Relaxed structures: Imma BaAg2(112) on Pm-3m Sr3BiN(110)

3 cells of BaAg2(112) on 4 of Sr3BiN(110), with [1-10] along [1-11]; the film is strained by −4.0% and −4.4% in the plane and +4.1% along its normal. The learned potential PET-MAD placed the film on the substrate, for up to three pairs of terminations. DFT then relaxed up to 6 Å on each side of the interface, with the rest of the substrate held and the rest of the film rigid, and the same atoms of each slab alone.

The interface (48 Ag, 24 Ba, 24 Bi, 24 N and 72 Sr atoms), relaxed in r2SCAN+rVV10:
192
Lattice="5.2091 7.3668 0 -15.6274 7.3668 0 0 0 48" pbc="T T F"
Sr -2.604 2.093 7.218
Sr -13.023 9.46 7.218
Sr -7.814 9.46 7.218
Sr -2.605 9.46 7.218
Sr -10.416 7.148 8.541
Sr -5.206 7.148 8.541
Sr 0.003 7.148 8.541
Sr -10.416 14.515 8.541
N -13.026 7.582 8.61
N -7.817 7.582 8.61
N -2.608 7.582 8.61
N 2.601 7.582 8.61
Bi -5.208 3.574 8.749
Bi 0.001 3.574 8.749
Bi -10.418 10.941 8.749
Bi -5.208 10.941 8.749
Sr -7.811 5.397 10.277
Sr -2.602 5.397 10.277
Sr 2.607 5.397 10.277
Sr -7.811 12.764 10.277
Sr -2.604 1.712 10.626
Sr -13.022 9.079 10.626
Sr -7.813 9.079 10.626
Sr -2.604 9.079 10.626
Bi 0 0 12.304
N -7.814 3.683 12.304
Sr -5.209 3.683 12.304
N -2.605 3.683 12.304
Sr 0 3.683 12.304
N 2.605 3.683 12.304
Bi -10.418 7.367 12.304
Bi -5.209 7.367 12.304
Bi 0 7.367 12.304
Sr -10.418 11.05 12.304
N -7.814 11.05 12.304
Sr -5.209 11.05 12.304
Sr -2.605 1.842 14.146
Sr -7.814 5.525 14.146
Sr -2.605 5.525 14.146
Sr 2.605 5.525 14.146
Sr -13.023 9.209 14.146
Sr -7.814 9.209 14.146
Sr -2.605 9.209 14.146
Sr -7.814 12.892 14.146
Sr 0 0 15.987
Bi -5.209 3.683 15.987
Bi 0 3.683 15.987
N -13.023 7.367 15.987
Sr -10.418 7.367 15.987
N -7.814 7.367 15.987
Sr -5.209 7.367 15.987
N -2.605 7.367 15.987
Sr 0 7.367 15.987
N 2.605 7.367 15.987
Bi -10.418 11.05 15.987
Bi -5.209 11.05 15.987
Sr -2.605 1.842 17.829
Sr -7.814 5.525 17.829
Sr -2.605 5.525 17.829
Sr 2.605 5.525 17.829
Sr -13.023 9.209 17.829
Sr -7.814 9.209 17.829
Sr -2.605 9.209 17.829
Sr -7.814 12.892 17.829
Bi 0 0 19.671
N -7.814 3.683 19.671
Sr -5.209 3.683 19.671
N -2.605 3.683 19.671
Sr 0 3.683 19.671
N 2.605 3.683 19.671
Bi -10.418 7.367 19.671
Bi -5.209 7.367 19.671
Bi 0 7.367 19.671
Sr -10.418 11.05 19.671
N -7.814 11.05 19.671
Sr -5.209 11.05 19.671
Sr -2.605 1.842 21.512
Sr -7.814 5.525 21.512
Sr -2.605 5.525 21.512
Sr 2.605 5.525 21.512
Sr -13.023 9.209 21.512
Sr -7.814 9.209 21.512
Sr -2.605 9.209 21.512
Sr -7.814 12.892 21.512
Bi -5.206 3.665 23.348
Bi -0.003 3.654 23.329
N -13.037 7.378 23.339
Sr -10.417 7.394 23.326
Sr -0.003 7.383 23.326
Sr -10.4 14.707 23.332
N -7.821 7.366 23.37
Sr -5.223 7.406 23.361
N -2.601 7.354 23.365
N 2.627 7.359 23.356
Bi -10.412 11.042 23.372
Bi -5.232 11.013 23.354
Sr -7.927 5.389 24.993
Sr -2.61 5.472 25.034
Sr 2.661 5.494 25.146
Sr -12.985 9.175 25.122
Sr -2.618 1.752 25.183
Sr -7.772 12.869 25.234
Sr -7.781 9.145 25.374
Sr -2.62 9.119 25.377
Bi 0.141 7.357 26.812
Sr 0.003 3.559 26.865
Bi -5.089 7.31 26.929
Bi -10.547 7.366 26.907
Sr -5.206 3.674 26.978
N -7.837 3.891 26.996
N 2.545 3.619 27.072
Bi 5.128 7.329 27.106
Sr -10.36 10.943 27.122
N -7.828 11.217 27.108
N -2.596 3.738 27.15
Sr -5.272 10.937 27.399
Sr -7.839 6.018 28.287
Sr -2.282 5.855 28.463
Sr 2.326 5.387 28.739
Sr -12.969 9.113 28.71
Ba -2.503 2.033 29.043
Ag -2.29 10.277 28.965
Ba -8.009 12.729 29.128
Ag -10.326 6.681 30.21
Ag -0.646 8.467 30.164
Ag -0.146 4.179 30.59
Ba -4.541 8.163 30.558
Ag -11.049 11.108 30.63
Ag -5.493 11.38 31.099
Ag -7.647 6.063 31.186
Ba -8.406 9.329 31.309
Ag 1.171 1.936 31.415
Ag -1.896 6.133 31.516
Ba 4.302 6.945 31.523
Ba -4.871 4.275 31.573
Ag 0.945 6.667 31.61
Ag -11.722 8.543 31.723
Ag -2.815 10.746 31.683
Ag -2.941 1.953 32.991
Ag -9.815 11.863 33.138
Ag -6.363 7.096 33.317
Ba 2.584 3.816 33.489
Ba -0.906 8.632 33.533
Ag -7.1 11.504 33.509
Ba -9.65 6.189 33.567
Ag -3.684 6.606 33.679
Ag -0.282 1.73 33.798
Ag -7.005 4.369 34.301
Ag -10.5 9.295 34.285
Ag 1.737 6.839 34.354
Ba -13.256 7.275 34.436
Ba -1.099 4.78 34.492
Ba -4.572 9.736 34.569
Ag -4.25 3.918 34.843
Ag -7.762 8.977 34.814
Ag 4.458 6.409 34.861
Ag 0.857 2.474 36.22
Ag -2.616 7.386 36.22
Ag -6.089 12.297 36.22
Ba -2.299 1.64 36.553
Ba -5.771 6.551 36.553
Ba -9.244 11.462 36.553
Ag -8.58 4.548 36.755
Ag 0.102 7.004 36.755
Ag -12.053 9.46 36.755
Ag -3.165 4.74 37.417
Ag -6.637 9.651 37.417
Ag -10.11 14.562 37.417
Ba 2.691 5.209 37.559
Ba -9.463 7.665 37.559
Ba -0.781 10.12 37.559
Ag -0.482 4.333 37.928
Ag -12.636 6.789 37.928
Ag -3.954 9.244 37.928
Ag -7.476 5.367 39.345
Ag 1.205 7.822 39.345
Ag -10.949 10.278 39.345
Ba -1.979 6.985 39.597
Ba -14.133 9.441 39.597
Ba -5.451 11.896 39.597
Ag -4.759 4.954 39.738
Ag 3.923 7.41 39.738
Ag -8.232 9.865 39.738
Ag 0.608 5.215 40.384
Ag -11.547 7.671 40.384
Ag -2.865 10.126 40.384
Ba -2.215 3.059 40.711
Ba -5.687 7.971 40.711
Ba -9.16 12.882 40.711
Ag 3.269 4.856 40.806
Ag -8.886 7.311 40.806
Ag -0.204 9.767 40.806

The strained slab of Imma BaAg2(112) alone (48 Ag and 24 Ba atoms), relaxed in r2SCAN+rVV10:
72
Lattice="5.2091 7.3668 0 -15.6274 7.3668 0 0 0 24" pbc="T T F"
Ba -1.13 3.394 6.743
Ag 2.062 4.01 6.735
Ag -10.09 6.463 6.736
Ba -4.601 8.309 6.735
Ag -1.41 8.924 6.735
Ba -8.074 13.217 6.74
Ag -7.433 6.159 7.148
Ag -10.91 11.067 7.149
Ag 1.245 8.611 7.15
Ag -2.092 6.382 7.8
Ag -14.245 8.835 7.802
Ag -5.565 11.29 7.803
Ba -4.866 4.365 7.944
Ba 3.815 6.819 7.945
Ba -8.339 9.275 7.944
Ag 0.64 5.972 8.175
Ag -11.513 8.426 8.174
Ag -2.832 10.886 8.173
Ag -2.884 2.115 9.603
Ag -6.355 7.027 9.602
Ag -9.829 11.937 9.602
Ba -9.524 6.134 9.964
Ba -0.844 8.59 9.963
Ba -12.998 11.045 9.964
Ag -0.211 1.71 10.121
Ag -3.683 6.621 10.12
Ag -7.156 11.532 10.121
Ag -6.949 4.326 10.79
Ag 1.732 6.782 10.79
Ag -10.422 9.237 10.79
Ba -1.079 4.798 10.986
Ba -13.234 7.253 10.986
Ba -4.551 9.708 10.985
Ag -4.229 3.978 11.302
Ag 4.453 6.432 11.302
Ag -7.701 8.888 11.302
Ag 0.878 2.462 12.674
Ag -2.595 7.373 12.674
Ag -6.068 12.285 12.674
Ba -2.278 1.627 13.007
Ba -5.75 6.539 13.007
Ba -9.223 11.45 13.007
Ag -8.559 4.536 13.209
Ag 0.123 6.992 13.209
Ag -12.032 9.447 13.209
Ag -3.144 4.728 13.871
Ag -6.616 9.639 13.871
Ag -10.089 14.55 13.871
Ba 2.712 5.197 14.013
Ba -9.442 7.653 14.013
Ba -0.76 10.108 14.013
Ag -0.461 4.321 14.381
Ag -12.615 6.777 14.381
Ag -3.934 9.232 14.381
Ag -7.456 5.355 15.799
Ag 1.226 7.81 15.799
Ag -10.928 10.266 15.799
Ba -1.958 6.973 16.051
Ba -14.112 9.428 16.051
Ba -5.431 11.884 16.051
Ag -4.738 4.942 16.191
Ag 3.944 7.397 16.191
Ag -8.211 9.853 16.191
Ag 0.629 5.203 16.838
Ag -11.526 7.659 16.838
Ag -2.844 10.114 16.838
Ba -2.194 3.047 17.165
Ba -5.666 7.959 17.165
Ba -9.139 12.87 17.165
Ag 3.29 4.844 17.26
Ag -8.865 7.299 17.26
Ag -0.183 9.755 17.26

The interface (48 Ag, 24 Ba, 24 Bi, 24 N and 72 Sr atoms), relaxed in r2SCAN+rVV10:
192
Lattice="5.2091 7.3668 0 -15.6274 7.3668 0 0 0 48" pbc="T T F"
Sr -2.604 2.093 6.971
Sr -13.023 9.46 6.971
Sr -7.814 9.46 6.971
Sr -2.605 9.46 6.971
Sr -10.416 7.148 8.294
Sr -5.206 7.148 8.294
Sr 0.003 7.148 8.294
Sr -10.416 14.515 8.294
N -13.026 7.582 8.364
N -7.817 7.582 8.364
N -2.608 7.582 8.364
N 2.601 7.582 8.364
Bi -5.208 3.574 8.502
Bi 0.001 3.574 8.502
Bi -10.418 10.941 8.502
Bi -5.208 10.941 8.502
Sr -7.811 5.397 10.031
Sr -2.602 5.397 10.031
Sr 2.607 5.397 10.031
Sr -7.811 12.764 10.031
Sr -2.604 1.712 10.38
Sr -13.022 9.079 10.38
Sr -7.813 9.079 10.38
Sr -2.604 9.079 10.38
Bi 0 0 12.057
N -7.814 3.683 12.057
Sr -5.209 3.683 12.057
N -2.605 3.683 12.057
Sr 0 3.683 12.057
N 2.605 3.683 12.057
Bi -10.418 7.367 12.057
Bi -5.209 7.367 12.057
Bi 0 7.367 12.057
Sr -10.418 11.05 12.057
N -7.814 11.05 12.057
Sr -5.209 11.05 12.057
Sr -2.605 1.842 13.899
Sr -7.814 5.525 13.899
Sr -2.605 5.525 13.899
Sr 2.605 5.525 13.899
Sr -13.023 9.209 13.899
Sr -7.814 9.209 13.899
Sr -2.605 9.209 13.899
Sr -7.814 12.892 13.899
Sr 0 0 15.741
Bi -5.209 3.683 15.741
Bi 0 3.683 15.741
N -13.023 7.367 15.741
Sr -10.418 7.367 15.741
N -7.814 7.367 15.741
Sr -5.209 7.367 15.741
N -2.605 7.367 15.741
Sr 0 7.367 15.741
N 2.605 7.367 15.741
Bi -10.418 11.05 15.741
Bi -5.209 11.05 15.741
Sr -2.605 1.842 17.582
Sr -7.814 5.525 17.582
Sr -2.605 5.525 17.582
Sr 2.605 5.525 17.582
Sr -13.023 9.209 17.582
Sr -7.814 9.209 17.582
Sr -2.605 9.209 17.582
Sr -7.814 12.892 17.582
Bi 0 0 19.424
N -7.814 3.683 19.424
Sr -5.209 3.683 19.424
N -2.605 3.683 19.424
Sr 0 3.683 19.424
N 2.605 3.683 19.424
Bi -10.418 7.367 19.424
Bi -5.209 7.367 19.424
Bi 0 7.367 19.424
Sr -10.418 11.05 19.424
N -7.814 11.05 19.424
Sr -5.209 11.05 19.424
Sr -2.605 1.842 21.266
Sr -7.814 5.525 21.266
Sr -2.605 5.525 21.266
Sr 2.605 5.525 21.266
Sr -13.023 9.209 21.266
Sr -7.814 9.209 21.266
Sr -2.605 9.209 21.266
Sr -7.814 12.892 21.266
Sr 0.004 0.041 23.087
Bi -5.242 3.624 23.124
Bi -0.001 3.655 23.132
N -7.825 7.339 23.117
Sr -5.237 7.349 23.095
N 2.594 7.334 23.145
N -13.021 7.417 23.062
Sr -10.419 7.401 23.066
N -2.618 7.356 23.109
Sr -0.003 7.351 23.11
Bi -10.427 11.035 23.079
Bi -5.197 11.009 23.063
Sr 2.615 5.406 24.842
Sr -7.802 12.873 24.785
Sr -2.627 5.408 24.865
Sr -7.854 5.462 24.876
Sr -2.649 9.077 24.941
Sr -12.984 9.124 25.04
Sr -2.622 1.711 25.096
Sr -7.847 9.072 25.098
Bi -15.522 7.323 26.628
Bi -10.468 7.33 26.64
Sr -5.376 10.893 26.634
N -7.8 11.266 26.589
N -2.687 3.75 26.72
Bi -5.263 7.264 26.687
Bi -0.131 7.253 26.73
Sr -10.235 10.986 26.731
Sr -5.302 3.557 26.862
Sr 0.044 3.522 26.961
N -12.917 11.129 26.985
N -2.736 11.1 26.984
Sr 2.788 5.825 28.307
Ag -2.658 2.365 28.448
Sr -2.851 5.468 28.433
Sr -7.674 12.89 28.426
Sr -8.105 5.723 28.453
Ba -2.958 9.31 28.746
Ba -12.389 9.516 29.124
Ag -14.991 7.689 29.58
Ag -5.931 10.611 29.916
Ag -8.829 10.317 29.983
Ag -0.527 3.668 30.136
Ag -5.634 4.532 30.166
Ba 0.185 7.229 30.272
Ag 3.374 8.193 30.424
Ag -10.314 7.029 31.328
Ag 1.827 4.543 31.422
Ba -6.948 7.838 31.614
Ag -13.063 7.4 31.729
Ag -1.48 9.745 31.699
Ba -10.585 12.667 31.917
Ba -3.471 3.094 31.99
Ag -4.197 9.978 32.022
Ag -9.649 9.548 32.551
Ag 2.48 7.155 32.795
Ba -6.868 11.731 32.829
Ba 0.144 1.893 32.867
Ag -6.144 4.921 32.872
Ba -3.245 6.817 32.9
Ag -8.886 5.233 33.028
Ag -12.366 9.993 33.098
Ag -0.175 7.83 33.39
Ag -13.969 6.693 34.515
Ag -5.346 9.078 34.501
Ag -1.829 4.24 34.684
Ba -10.827 7.497 34.808
Ba 1.321 5.026 34.938
Ag -8.059 9.467 34.991
Ba -2.223 10.011 34.968
Ag -4.527 4.607 35.141
Ag 4.156 7.039 35.096
Ag -1.26 6.865 35.782
Ag -13.414 9.32 35.782
Ag -4.732 11.776 35.782
Ba -7.137 6.397 35.921
Ba 1.545 8.853 35.921
Ba -10.61 11.309 35.921
Ag -0.506 2.326 36.259
Ag -3.978 7.237 36.259
Ag -7.451 12.149 36.259
Ag -5.622 3.837 37.645
Ag 3.059 6.293 37.645
Ag -9.095 8.749 37.645
Ba -2.456 4.645 38.016
Ba -14.611 7.101 38.016
Ba -5.929 9.557 38.016
Ag -8.312 4.222 38.178
Ag 0.37 6.678 38.178
Ag -11.785 9.133 38.178
Ag -1.634 1.54 38.751
Ag -5.107 6.452 38.751
Ag -8.579 11.363 38.751
Ba 1.223 3.537 38.972
Ba -10.932 5.993 38.972
Ba -2.25 8.449 38.972
Ag -7.79 6.896 39.302
Ag 0.892 9.351 39.302
Ag -11.262 11.807 39.302
Ag -0.735 5.852 40.66
Ag -12.89 8.308 40.66
Ag -4.208 10.764 40.66
Ag 0.037 1.181 40.969
Ba -6.253 4.39 41.044
Ag -3.436 6.093 40.969
Ba 2.429 6.846 41.044
Ba -9.726 9.301 41.044
Ag -6.908 11.004 40.969

The strained slab of Imma BaAg2(112) alone (48 Ag and 24 Ba atoms), relaxed in r2SCAN+rVV10:
72
Lattice="5.2091 7.3668 0 -15.6274 7.3668 0 0 0 25.6" pbc="T T F"
Ba -8.295 4.566 7.176
Ba 0.39 7.025 7.176
Ba -11.777 9.483 7.178
Ag -2.424 5.329 7.273
Ag -14.567 7.736 7.273
Ag -5.897 10.221 7.272
Ag -5.121 5.573 7.567
Ag 3.572 8.01 7.567
Ag -8.595 10.475 7.567
Ag 1.941 4.54 8.92
Ag -10.212 6.991 8.915
Ag -1.532 9.446 8.916
Ba -3.599 2.995 9.244
Ba -7.074 7.904 9.257
Ba -10.547 12.811 9.268
Ag -0.737 4.99 9.482
Ag -12.886 7.445 9.49
Ag -4.209 9.897 9.482
Ag -6.217 4.756 10.033
Ag 2.464 7.217 10.036
Ag -9.694 9.665 10.033
Ba 0.108 1.892 10.18
Ba -3.367 6.804 10.191
Ba -6.839 11.716 10.183
Ag -8.9 5.149 10.596
Ag -0.217 7.607 10.596
Ag -12.374 10.063 10.599
Ag -1.876 4.203 11.965
Ag -14.03 6.663 11.972
Ag -5.349 9.119 11.97
Ba 1.283 5.052 12.309
Ba -10.868 7.506 12.31
Ba -2.187 9.963 12.307
Ag -4.593 4.581 12.433
Ag 4.09 7.04 12.435
Ag -8.066 9.495 12.432
Ag -1.301 6.857 13.163
Ag -13.456 9.312 13.163
Ag -4.774 11.768 13.163
Ba -7.178 6.389 13.302
Ba 1.504 8.845 13.302
Ba -10.651 11.301 13.302
Ag -0.547 2.318 13.641
Ag -4.02 7.229 13.641
Ag -7.492 12.14 13.641
Ag -5.664 3.829 15.026
Ag 3.018 6.285 15.026
Ag -9.137 8.741 15.026
Ba -2.497 4.637 15.397
Ba -14.652 7.093 15.397
Ba -5.97 9.549 15.397
Ag -8.353 4.214 15.559
Ag 0.329 6.67 15.559
Ag -11.826 9.125 15.559
Ag -1.675 1.532 16.132
Ag -5.148 6.443 16.132
Ag -8.621 11.355 16.132
Ba 1.182 3.529 16.354
Ba -10.973 5.985 16.354
Ba -2.291 8.441 16.354
Ag -7.831 6.888 16.683
Ag 0.851 9.343 16.683
Ag -11.304 11.799 16.683
Ag -0.776 5.844 18.041
Ag -12.931 8.3 18.041
Ag -4.249 10.755 18.041
Ag -0.004 1.173 18.35
Ba -6.294 4.382 18.425
Ag -3.477 6.085 18.35
Ba 2.388 6.837 18.425
Ba -9.767 9.293 18.425
Ag -6.95 10.996 18.35

The interface (48 Ag, 24 Ba, 24 Bi, 24 N and 72 Sr atoms), relaxed in r2SCAN+rVV10:
192
Lattice="5.2091 7.3668 0 -15.6274 7.3668 0 0 0 48" pbc="T T F"
Sr -2.604 2.093 6.684
Sr -13.023 9.46 6.684
Sr -7.814 9.46 6.684
Sr -2.605 9.46 6.684
Sr -10.416 7.148 8.007
Sr -5.206 7.148 8.007
Sr 0.003 7.148 8.007
Sr -10.416 14.515 8.007
N -13.026 7.582 8.076
N -7.817 7.582 8.076
N -2.608 7.582 8.076
N 2.601 7.582 8.076
Bi -5.208 3.574 8.215
Bi 0.001 3.574 8.215
Bi -10.418 10.941 8.215
Bi -5.208 10.941 8.215
Sr -7.811 5.397 9.743
Sr -2.602 5.397 9.743
Sr 2.607 5.397 9.743
Sr -7.811 12.764 9.743
Sr -2.604 1.712 10.092
Sr -13.022 9.079 10.092
Sr -7.813 9.079 10.092
Sr -2.604 9.079 10.092
Bi 0 0 11.77
N -7.814 3.683 11.77
Sr -5.209 3.683 11.77
N -2.605 3.683 11.77
Sr 0 3.683 11.77
N 2.605 3.683 11.77
Bi -10.418 7.367 11.77
Bi -5.209 7.367 11.77
Bi 0 7.367 11.77
Sr -10.418 11.05 11.77
N -7.814 11.05 11.77
Sr -5.209 11.05 11.77
Sr -2.605 1.842 13.612
Sr -7.814 5.525 13.612
Sr -2.605 5.525 13.612
Sr 2.605 5.525 13.612
Sr -13.023 9.209 13.612
Sr -7.814 9.209 13.612
Sr -2.605 9.209 13.612
Sr -7.814 12.892 13.612
Sr 0 0 15.453
Bi -5.209 3.683 15.453
Bi 0 3.683 15.453
N -13.023 7.367 15.453
Sr -10.418 7.367 15.453
N -7.814 7.367 15.453
Sr -5.209 7.367 15.453
N -2.605 7.367 15.453
Sr 0 7.367 15.453
N 2.605 7.367 15.453
Bi -10.418 11.05 15.453
Bi -5.209 11.05 15.453
Sr -2.605 1.842 17.295
Sr -7.814 5.525 17.295
Sr -2.605 5.525 17.295
Sr 2.605 5.525 17.295
Sr -13.023 9.209 17.295
Sr -7.814 9.209 17.295
Sr -2.605 9.209 17.295
Sr -7.814 12.892 17.295
Bi 0 0 19.137
N -7.814 3.683 19.137
Sr -5.209 3.683 19.137
N -2.605 3.683 19.137
Sr 0 3.683 19.137
N 2.605 3.683 19.137
Bi -10.418 7.367 19.137
Bi -5.209 7.367 19.137
Bi 0 7.367 19.137
Sr -10.418 11.05 19.137
N -7.814 11.05 19.137
Sr -5.209 11.05 19.137
Sr -2.605 1.842 20.978
Sr -7.814 5.525 20.978
Sr -2.605 5.525 20.978
Sr 2.605 5.525 20.978
Sr -13.023 9.209 20.978
Sr -7.814 9.209 20.978
Sr -2.605 9.209 20.978
Sr -7.814 12.892 20.978
Bi -5.198 3.655 22.838
Bi -0.013 3.664 22.848
N -7.818 7.334 22.826
Sr -5.197 7.342 22.835
N -13.031 7.4 22.774
Sr -10.419 7.417 22.765
N -2.595 7.361 22.832
Sr 0.018 7.39 22.811
Sr 5.166 7.35 22.803
Bi -10.444 11.033 22.792
Bi -5.208 10.991 22.79
N 2.593 7.357 22.873
Sr -7.874 5.368 24.462
Sr -7.762 12.822 24.457
Sr -13.105 9.184 24.583
Sr -2.532 5.47 24.664
Sr 2.5 5.491 24.688
Sr -2.574 9.115 24.677
Sr -7.825 9.06 24.782
Sr -2.576 1.739 24.879
Bi -10.459 7.324 26.306
N -7.819 11.193 26.285
Sr -10.351 11.02 26.363
Bi -10.404 14.63 26.426
Sr -5.118 3.614 26.547
Bi -5.138 7.281 26.474
Sr -5.353 10.77 26.546
N -2.669 11.044 26.513
N 2.596 3.691 26.619
N -2.609 3.826 26.594
Bi 0.019 7.352 26.609
Sr -0.112 3.584 26.818
Sr -7.844 5.68 27.814
Sr -7.694 12.859 27.956
Ba -13.017 9.097 28.171
Sr -2.636 5.507 28.347
Sr 2.728 5.527 28.389
Ba -2.586 9.344 28.439
Ag -0.01 0.542 29.673
Ba -9.527 8.527 29.746
Ba -3 1.966 29.894
Ag -6.406 10.464 29.888
Ag -5.889 4.056 30.143
Ag 0.088 6.413 30.107
Ag 0.529 3.456 30.31
Ba -5.619 7.211 30.598
Ag -8.466 5.295 30.739
Ag -12.181 10.677 30.753
Ag -11.223 5.705 30.857
Ba -9.364 12.247 30.985
Ag -2.321 7.554 31.081
Ag -4.142 4.464 32.216
Ag 4.234 7.234 32.199
Ag -7.665 9.547 32.324
Ag 1.497 7.293 32.488
Ba -13.314 8.015 32.465
Ba -4.506 10.359 32.63
Ba -1.115 5.179 32.767
Ag -6.792 5.006 32.912
Ag -10.418 9.909 32.906
Ag -0.181 2.258 33.544
Ag -3.659 7.192 33.517
Ag -7.13 12.246 33.539
Ba -0.868 9.214 33.611
Ba 2.585 4.423 33.683
Ba -9.536 6.819 33.692
Ag -2.943 2.438 33.828
Ag -6.369 7.647 33.987
Ag -9.89 12.687 34.058
Ag -8.014 4.188 35.373
Ag 0.668 6.643 35.373
Ag -11.486 9.099 35.373
Ba -4.858 5.035 35.712
Ba 3.824 7.491 35.712
Ba -8.331 9.947 35.712
Ag 1.44 2.165 35.929
Ag -2.033 7.077 35.929
Ag -5.505 11.988 35.929
Ag -7.535 6.805 36.498
Ag 1.147 9.261 36.498
Ag -11.008 11.717 36.498
Ba -1.162 3.963 36.67
Ba -13.316 6.418 36.67
Ba -4.634 8.874 36.67
Ag 1.985 4.838 37.134
Ag -10.169 7.294 37.134
Ag -1.487 9.75 37.134
Ag 0.345 1.275 38.499
Ag -3.128 6.186 38.499
Ag -6.601 11.098 38.499
Ag -2.399 1.749 38.686
Ag -5.871 6.66 38.686
Ag -9.344 11.571 38.686
Ba -8.659 4.68 38.934
Ba 0.022 7.135 38.934
Ba -12.132 9.591 38.934
Ag 0.799 3.919 39.502
Ag -11.355 6.375 39.502
Ag -2.673 8.83 39.502
Ba -5.053 3.68 39.964
Ag -1.845 4.175 40.027
Ba 3.628 6.136 39.964
Ag -14 6.631 40.027
Ba -8.526 8.591 39.964
Ag -5.318 9.087 40.027
Ag -2.876 1.651 41.342
Ag -6.349 6.562 41.342
Ag -9.822 11.473 41.342

The strained slab of Imma BaAg2(112) alone (48 Ag and 24 Ba atoms), relaxed in r2SCAN+rVV10:
72
Lattice="5.2091 7.3668 0 -15.6274 7.3668 0 0 0 25.92" pbc="T T F"
Ba -3.606 10.49 6.508
Ba -9.892 8.113 7.563
Ag -13.794 8.228 7.601
Ba 2.103 5.711 7.661
Ag -6.678 10.082 7.838
Ba -5.631 6.871 8.458
Ba -9.244 12.218 8.539
Ba -2.355 2.385 8.563
Ag 0.001 8.17 8.573
Ag -12.096 10.27 8.626
Ag -6.31 3.392 8.716
Ag -8.453 5.342 8.728
Ag -11.214 5.315 8.896
Ag -2.68 8.288 8.945
Ag 0.801 3.021 9.067
Ag 4.397 7.078 10.207
Ag -7.789 9.311 10.228
Ag -4.26 4.497 10.38
Ba -1.104 5.525 10.607
Ba -13.235 7.871 10.744
Ba -4.609 10.314 10.691
Ag 1.707 7.462 10.773
Ag -10.407 9.921 10.833
Ag -6.918 5.028 10.994
Ag -3.714 7.2 11.468
Ag -7.207 12.1 11.489
Ag -0.223 2.352 11.588
Ba 2.594 4.38 11.73
Ba -9.601 6.789 11.732
Ba -0.888 9.242 11.763
Ag -2.925 2.679 12.028
Ag -6.418 7.619 12.004
Ag -9.901 12.553 11.983
Ag -8.04 4.197 13.418
Ag 0.641 6.653 13.418
Ag -11.513 9.108 13.418
Ba -4.885 5.045 13.757
Ba 3.797 7.5 13.757
Ba -8.358 9.956 13.757
Ag 1.413 2.175 13.974
Ag -2.059 7.086 13.974
Ag -5.532 11.997 13.974
Ag -7.562 6.815 14.543
Ag 1.12 9.271 14.543
Ag -11.035 11.726 14.543
Ba -1.188 3.972 14.715
Ba -13.343 6.428 14.715
Ba -4.661 8.883 14.715
Ag 1.959 4.848 15.178
Ag -10.196 7.304 15.178
Ag -1.514 9.759 15.178
Ag 0.318 1.285 16.544
Ag -3.155 6.196 16.544
Ag -6.628 11.107 16.544
Ag -2.425 1.758 16.731
Ag -5.898 6.67 16.731
Ag -9.371 11.581 16.731
Ba -8.686 4.689 16.978
Ba -0.004 7.145 16.978
Ba -12.159 9.6 16.978
Ag 0.773 3.928 17.547
Ag -11.382 6.384 17.547
Ag -2.7 8.84 17.547
Ba -5.08 3.689 18.009
Ba 3.602 6.145 18.009
Ba -8.553 8.601 18.009
Ag -1.872 4.185 18.072
Ag -14.027 6.641 18.072
Ag -5.345 9.096 18.072
Ag -2.903 1.66 19.387
Ag -6.376 6.572 19.387
Ag -9.848 11.483 19.387
